Relaxed surfaces of Sr3PbO (Pm-3m)

Miller indices refer to the conventional cell with roughly a = 5.2 Å. A slab's termination, or an adsorbate's site, needn't be the most stable one. Unless it was free, the lattice is the bulk crystal's, which may come from another functional.

A (110) slab (4 O, 4 Pb and 12 Sr atoms), relaxed in r2SCAN+rVV10:
20
Lattice="5.1424 0 0 0 7.2724 0 0 0 29.9449" pbc="T T F"
Sr 2.571 2.237 8.075
Sr 0 7.162 9.437
O 2.571 0.264 9.537
Pb 0 3.55 9.64
Sr 2.571 5.389 11.13
Sr 2.571 1.713 11.494
Pb 0 7.235 13.147
O 2.571 3.643 13.177
Sr 0 3.687 13.165
Sr 2.571 1.818 14.972
Sr 2.571 5.454 14.972
Pb 0 3.673 16.798
Sr 0 7.222 16.78
O 2.571 7.265 16.767
Sr 2.571 1.923 18.451
Sr 2.571 5.519 18.815
Pb 0 0.086 20.305
O 2.571 3.372 20.407
Sr 0 3.747 20.508
Sr 2.571 1.4 21.87

A (110) slab with Sr2 beyond the crystal's formula (6 O, 6 Pb and 20 Sr atoms), relaxed in r2SCAN+rVV10:
32
Lattice="5.1424 0 0 0 14.5449 0 0 0 26.3086" pbc="T T F"
Sr 2.571 2.949 7.636
Sr 2.571 13.077 7.64
Sr 2.571 9.073 7.891
Pb 0 10.933 9.345
Sr 0 0.174 9.547
Sr 0 7.076 9.492
O 2.571 7.44 9.608
O 2.571 14.452 9.583
Pb 0 3.599 9.656
Sr 2.571 5.382 11.168
Sr 2.571 12.644 11.259
Sr 2.571 1.738 11.397
Sr 2.571 9.004 11.475
O 2.571 3.631 13.142
Pb 0 0 13.154
Sr 0 3.638 13.152
Pb 0 7.272 13.154
Sr 0 10.907 13.157
O 2.571 10.913 13.167
Sr 2.571 5.541 14.834
Sr 2.571 12.807 14.912
Sr 2.571 1.901 15.05
Sr 2.571 9.163 15.14
O 2.571 0.092 16.726
O 2.571 7.105 16.701
Pb 0 10.946 16.653
Sr 0 7.469 16.817
Sr 0 14.371 16.762
Pb 0 3.612 16.964
Sr 2.571 5.471 18.418
Sr 2.571 1.468 18.669
Sr 2.571 11.596 18.672

A (110) slab with Sr4O2 beyond the crystal's formula (8 O, 6 Pb and 22 Sr atoms), relaxed in r2SCAN+rVV10:
36
Lattice="5.1424 0 0 0 14.5449 0 0 0 29.9449" pbc="T T F"
Sr 0 14.509 7.677
O 2.571 14.528 8.026
Sr 2.571 12.601 9.379
Sr 2.571 1.755 9.632
Sr 2.571 8.61 9.752
Sr 0 3.854 11.244
O 2.571 10.78 11.265
Pb 0 14.507 11.259
O 2.571 3.524 11.443
Sr 0 10.821 11.39
Pb 0 7.377 11.499
Sr 2.571 5.538 12.942
Sr 2.571 12.8 13.051
Sr 2.571 1.926 13.26
Sr 2.571 9.161 13.302
O 2.571 14.506 14.922
Sr 0 0.041 14.954
Pb 0 3.636 14.972
Sr 0 7.231 14.991
O 2.571 7.312 15.023
Pb 0 10.909 14.972
Sr 2.571 12.656 16.643
Sr 2.571 5.346 16.685
Sr 2.571 9.017 16.894
Sr 2.571 1.734 17.003
Pb 0 14.441 18.445
O 2.571 3.748 18.502
Sr 0 10.996 18.555
Sr 0 3.418 18.701
Pb 0 7.31 18.685
O 2.571 11.038 18.68
Sr 2.571 13.208 20.192
Sr 2.571 5.517 20.313
Sr 2.571 9.217 20.566
O 2.571 7.289 21.919
Sr 0 7.309 22.268

A (110) slab with Sr4O2 beyond the crystal's formula (8 O, 6 Pb and 22 Sr atoms), relaxed in r2SCAN+rVV10:
36
Lattice="5.1424 0 0 0 14.5449 0 0 0 29.9449" pbc="T T F"
Sr 2.571 12.339 8.137
Sr 0 7.629 9.241
Sr 0 0.003 9.581
O 2.571 7.381 9.681
Pb 0 11.069 9.729
O 2.571 14.314 9.656
Sr 2.571 5.559 11.097
Sr 2.571 9.176 11.219
Sr 2.571 1.786 11.276
Sr 2.571 12.809 11.611
Pb 0 7.267 13.047
Sr 0 3.629 13.134
O 2.571 3.592 13.062
Pb 0 0.053 13.21
Sr 0 10.903 13.251
O 2.571 10.953 13.307
Sr 2.571 5.495 14.774
Sr 2.571 1.818 14.972
Sr 2.571 9.091 14.972
Sr 2.571 12.686 15.171
O 2.571 7.228 16.638
Pb 0 3.584 16.734
Sr 0 7.278 16.694
Sr 0 0.007 16.811
O 2.571 0.044 16.883
Pb 0 10.914 16.898
Sr 2.571 5.372 18.334
Sr 2.571 1.85 18.669
Sr 2.571 9.005 18.726
Sr 2.571 12.622 18.848
Pb 0 7.112 20.216
O 2.571 3.867 20.288
O 2.571 10.8 20.264
Sr 0 3.633 20.364
Sr 0 10.552 20.704
Sr 2.571 5.842 21.808

A (110) slab with Pb2Sr6 beyond the crystal's formula (4 O, 6 Pb and 18 Sr atoms), relaxed in r2SCAN+rVV10:
28
Lattice="8.9069 0 0 2.969 8.3975 0 0 0 26.3086" pbc="T T F"
Sr 7.984 2.496 7.703
Sr 3.892 5.901 7.703
Sr 3.172 1.812 9.025
Sr 8.704 6.585 9.025
Pb 0 0 9.581
Pb 5.938 4.199 9.581
O 4.453 0 9.699
Sr 5.939 1.05 11.239
Sr 5.937 7.347 11.239
Sr 8.895 3.141 11.425
Sr 2.98 5.257 11.425
Sr 0 0 13.154
Pb 2.969 2.099 13.154
O 7.422 2.099 13.154
Sr 5.938 4.199 13.154
O 4.453 6.298 13.154
Pb 8.907 6.298 13.154
Sr 5.949 1.058 14.884
Sr 5.926 7.34 14.884
Sr 8.906 3.148 15.07
Sr 2.97 5.249 15.07
O 1.484 4.199 16.609
Pb 0 0 16.727
Pb 5.938 4.199 16.727
Sr 2.766 2.386 17.284
Sr 9.11 6.011 17.284
Sr 6.861 1.703 18.606
Sr 5.015 6.695 18.606
